Relaxed point defects in Mo2SeS3 (P3m1)

Each is one defect in a periodic cell, named by the atoms that it adds and removes. Nearby atoms may have rearranged, and its site needn't be the most stable one. Unless it was free, the lattice is the bulk crystal's, which may come from another functional.

One Mo vacancy (Mo23S36Se12), relaxed in r2SCAN+rVV10:
71
Lattice="-9.6145 -5.5509 0 9.6145 -5.5509 0 0 0 12.5947" pbc="T T T"
S 0 -9.252 1.542
S -3.204 -9.25 1.544
S 3.204 -9.25 1.544
S -4.807 -6.476 1.541
S -1.604 -6.478 1.544
S 1.604 -6.478 1.544
S 4.807 -6.476 1.541
S -3.205 -3.701 1.54
S 0 -3.701 1.541
S 3.205 -3.701 1.54
S -1.6 -0.926 1.544
S 1.6 -0.926 1.544
S -1.662 -8.292 4.593
S 1.662 -8.292 4.593
S 0 -5.584 4.615
S -6.439 -5.534 4.615
S -3.235 -5.533 4.632
S 3.235 -5.533 4.632
S 6.439 -5.534 4.615
S -4.776 -2.758 4.632
S -1.603 -2.811 4.632
S 1.603 -2.811 4.632
S 4.776 -2.758 4.632
S 0 -0.068 4.593
Mo -3.191 -9.213 6.12
Mo 3.191 -9.213 6.12
Mo -1.629 -6.507 6.12
Mo 1.629 -6.507 6.12
Mo -1.562 -0.933 6.12
Mo 1.562 -0.933 6.12
Mo -4.832 -6.462 6.16
Mo 4.832 -6.462 6.16
Mo -3.205 -3.701 6.174
Mo 0 -3.73 6.16
Mo 3.205 -3.701 6.174
Se 0 -11.044 7.829
Se -1.552 -8.356 7.829
Se 1.552 -8.356 7.829
Se 0 -5.6 7.835
Se -6.452 -5.526 7.835
Se 6.452 -5.526 7.835
Se -4.8 -8.319 7.861
Se 4.8 -8.319 7.861
Se -3.208 -5.561 7.861
Se 3.208 -5.561 7.861
Se -1.592 -2.773 7.861
Se 1.592 -2.773 7.861
S 0 -9.252 11.046
S -4.809 -6.475 11.045
S -1.602 -6.477 11.044
S 1.602 -6.477 11.044
S 4.809 -6.475 11.045
S -6.411 -3.701 11.044
S -3.205 -3.701 11.043
S 0 -3.703 11.045
S 3.205 -3.701 11.043
S 6.411 -3.701 11.044
S -1.602 -0.924 11.044
S 1.602 -0.924 11.044
Mo -1.603 -8.326 12.591
Mo 1.603 -8.326 12.591
Mo -6.411 -5.55 12.592
Mo -3.204 -5.552 12.589
Mo 0 -5.553 12.592
Mo 3.204 -5.552 12.589
Mo 6.411 -5.55 12.592
Mo -4.808 -2.776 12.589
Mo -1.602 -2.775 12.589
Mo 1.602 -2.775 12.589
Mo 4.808 -2.776 12.589
Mo 0 0 12.591
